Relaxed point defects in VCaSi2O6 (C2/c)

Each is one defect in a periodic cell, named by the atoms that it adds and removes. Nearby atoms may have rearranged, and its site needn't be the most stable one. Unless it was free, the lattice is the bulk crystal's, which may come from another functional.

One Si vacancy (Ca8O48Si15V8, net moment 0.6 μB), relaxed in r2SCAN+U:
79
Lattice="-8.5428 0 -5.1231 1.3829 -9.01 -5.0502 0 -18.0199 0" pbc="T T T"
O -6.585 -26.284 -9.53
O -6.184 -17.154 -9.421
O -6.063 -20.338 -9.282
O -6.079 -11.183 -9.349
V -7.476 -9.808 -8.941
Si -5.556 -12.624 -8.784
Si -5.433 -21.691 -8.744
Ca -7.329 -15.182 -8.687
O -4.376 -18.371 -7.899
O -6.594 -13.216 -7.739
O -4.197 -9.277 -7.564
O -6.398 -22.281 -7.532
O -6.834 -9.802 -6.972
O -1.951 -23.349 -6.867
O -6.857 -18.708 -6.899
O -1.925 -14.31 -6.824
O -1.862 -11.236 -6.756
O -1.839 -20.212 -6.659
O -6.777 -6.699 -6.749
Ca -3.494 -7.323 -6.643
Si -5.24 -18.791 -6.514
Si -5.246 -9.855 -6.528
Ca -8.097 -2.696 -6.469
Ca -3.22 -16.328 -6.352
O -6.693 -15.855 -6.449
V -3.318 -12.684 -6.376
Ca -7.939 -11.872 -6.433
V -3.292 -21.685 -6.305
V -8.164 -17.254 -6.305
Si -1.197 -9.871 -6.282
Si -6.171 -5.312 -6.255
Si -1.123 -18.848 -6.246
O -4.829 -20.295 -6.081
O -4.808 -11.291 -5.917
O -4.605 -5.326 -5.861
O -4.504 -14.351 -5.785
O -4.717 -17.782 -5.403
Si -5.955 -14.979 -5.327
O -5.076 -8.776 -5.227
O -0.187 -22.427 -5.052
O -0.146 -13.287 -5.077
O -2.116 -9.231 -5.052
O -7.11 -4.631 -5.089
O -1.94 -18.068 -5.033
O -7.077 -13.8 -4.905
O -2.665 -21.716 -4.294
O -2.619 -12.675 -4.288
O -2.545 -6.801 -4.252
O -2.484 -15.721 -4.107
Si -5.998 -8.19 -3.998
Si -1.11 -21.68 -3.874
Ca -4.255 -19.537 -3.851
Si -1.043 -12.62 -3.864
Ca 0.955 -24.335 -3.771
V 1.043 -18.809 -3.832
O -5.416 -15.408 -3.792
V -3.844 -14.294 -3.829
Ca -3.996 -10.743 -3.815
Si -1.914 -8.18 -3.769
V -3.977 -5.312 -3.821
Si -1.791 -17.122 -3.68
O -0.439 -20.297 -3.46
O -0.409 -11.219 -3.427
O -5.395 -6.817 -3.447
O -5.228 -12.716 -3.313
O -0.371 -8.235 -3.284
O -5.357 -3.665 -3.333
O -0.245 -17.115 -3.207
O -2.743 -17.819 -2.519
O -0.862 -13.62 -2.536
O -2.821 -8.846 -2.533
O -0.833 -4.657 -2.539
Si -1.776 -14.362 -1.36
V 0.327 -8.191 -1.262
Si -1.754 -5.322 -1.315
O -1.093 -15.754 -0.973
O -0.939 -9.858 -0.828
O -1.109 -6.697 -0.828
O -1.011 -0.868 -0.791
